Relaxed crystal structures

Ni2FeNbO6 (R3), relaxed in r2SCAN+U:
{"group": "R3", "cell": {"a": 5.095, "c": 13.968}, "sites": [["Nb", "3a", 0, 0, 0.152], ["Ni", "3a", 0, 0, 0.3554], ["Fe", "3a", 0, 0, 0.649], ["Ni", "3a", 0, 0, 0.858], ["O", "9b", 0.2977, 0.988, 0.2549], ["O", "9b", 0.6807, 0.9831, 0.7562]]}

ZnNi4NbO8 (R3m), relaxed in r2SCAN+U:
{"group": "R3m", "cell": {"a": 5.936, "c": 14.705}, "sites": [["Nb", "3a", 0, 0, 0.998], ["Zn", "3a", 0, 0, 0.3638], ["Ni", "3a", 0, 0, 0.6304], ["Ni", "9b", 0.4997, 0.5003, 0.4978], ["O", "3a", 0, 0, 0.2312], ["O", "3a", 0, 0, 0.7618], ["O", "9b", 0.8213, 0.1787, 0.4106], ["O", "9b", 0.1762, 0.8238, 0.5819]]}

NiCr3O6 (R3), relaxed in r2SCAN+U:
{"group": "R3", "cell": {"a": 4.963, "c": 13.532}, "sites": [["Ni", "3a", 0, 0, 0.147], ["Cr", "3a", 0, 0, 0.3468], ["Cr", "3a", 0, 0, 0.6527], ["Cr", "3a", 0, 0, 0.8505], ["O", "9b", 0.3156, -0.0028, 0.2539], ["O", "9b", 0.7095, 0.0128, 0.7499]]}

NiCr3O6 (R3), relaxed in HSE06:
{"group": "R3", "cell": {"a": 4.946, "c": 13.522}, "sites": [["Ni", "3a", 0, 0, 0.147], ["Cr", "3a", 0, 0, 0.3468], ["Cr", "3a", 0, 0, 0.6528], ["Cr", "3a", 0, 0, 0.8497], ["O", "9b", 0.3137, -0.0092, 0.2542], ["O", "9b", 0.7109, 0.0112, 0.7488]]}

Ni6CrO8 (Fm-3m), relaxed in r2SCAN+U:
{"group": "Fm-3m", "cell": {"a": 8.338}, "sites": [["Ni", "24d", 0, 0.25, 0.25], ["Cr", "4a", 0, 0, 0], ["O", "8c", 0.25, 0.25, 0.25], ["O", "24e", 0.2299, 0, 0]]}

NiCr3O6 (Pc), relaxed in r2SCAN+U:
{"group": "Pc", "cell": {"a": 5.341, "b": 4.985, "c": 7.254, "beta": 95.9}, "sites": [["Ni", "2a", 0.006, -0.0024, 0.997], ["Cr", "2a", 0.6103, -0.0032, 0.1951], ["Cr", "2a", 0.4957, 0.5007, 0.497], ["Cr", "2a", 0.1002, 0.5033, 0.6937], ["O", "2a", 0.9515, 0.157, 0.2468], ["O", "2a", 0.6332, 0.1516, 0.9431], ["O", "2a", 0.7975, 0.6864, 0.0994], ["O", "2a", 0.4519, 0.6596, 0.7476], ["O", "2a", 0.1475, 0.6429, 0.4418], ["O", "2a", 0.3103, 0.2034, 0.6022]]}

Ni3Cr4NbO12 (R3), relaxed in r2SCAN+U:
{"group": "R3", "cell": {"a": 5.02, "c": 27.462}, "sites": [["Ni", "3a", 0, 0, 0.0738], ["Cr", "3a", 0, 0, 0.1712], ["Nb", "3a", 0, 0, 0.3218], ["Cr", "3a", 0, 0, 0.4247], ["Ni", "3a", 0, 0, 0.5712], ["Ni", "3a", 0, 0, 0.6764], ["Cr", "3a", 0, 0, 0.8236], ["Cr", "3a", 0, 0, 0.9192], ["O", "9b", 0.6851, 0.0037, 0.1257], ["O", "9b", 0.2933, 0.0022, 0.3751], ["O", "9b", 0.6789, -0.0019, 0.6233], ["O", "9b", 0.2922, 0.9884, 0.872]]}

Ni3Mn2NbO8 (C2/m), relaxed in r2SCAN+U:
{"group": "C2/m", "cell": {"a": 10.293, "b": 6.098, "c": 6.06, "beta": 125.23}, "sites": [["Ni", "2a", 0, 0, 0], ["Ni", "4f", 0.25, 0.25, 0.5], ["Mn", "4i", 0.3666, 0, 0.1276], ["Nb", "2c", 0, 0, 0.5], ["O", "4i", 0.236, 0, 0.2637], ["O", "4i", 0.2366, 0, 0.722], ["O", "8j", 0.0008, 0.2256, 0.2613]]}

Ni3Cr4NbO12 (P1), relaxed in r2SCAN+U:
{"group": "P1", "cell": {"a": 5.011, "b": 5.02, "c": 9.605, "alpha": 74.96, "beta": 75.15, "gamma": 60.28}, "sites": [["Ni", "1a", 0, 0, 0], ["Ni", "1a", 0.1444, 0.1404, 0.5771], ["Ni", "1a", 0.4934, 0.4963, 0.5194], ["Cr", "1a", 0.2461, 0.2445, 0.2659], ["Cr", "1a", 0.3974, 0.3938, 0.8108], ["Cr", "1a", 0.6478, 0.6485, 0.0545], ["Cr", "1a", 0.7457, 0.7476, 0.7627], ["Nb", "1a", 0.8964, 0.8947, 0.3129], ["O", "1a", 0.1354, 0.4562, 0.6686], ["O", "1a", 0.189, 0.895, 0.4088], ["O", "1a", 0.2569, 0.6327, 0.1653], ["O", "1a", 0.4042, 0.9961, 0.9092], ["O", "1a", 0.4697, 0.7398, 0.6687], ["O", "1a", 0.5137, 0.1865, 0.4089], ["O", "1a", 0.6329, 0.9454, 0.1653], ["O", "1a", 0.6919, 0.4056, 0.9096], ["O", "1a", 0.7556, 0.113, 0.6773], ["O", "1a", 0.8977, 0.5073, 0.409], ["O", "1a", 0.9462, 0.2559, 0.1653], ["O", "1a", 0.9977, 0.683, 0.909]]}
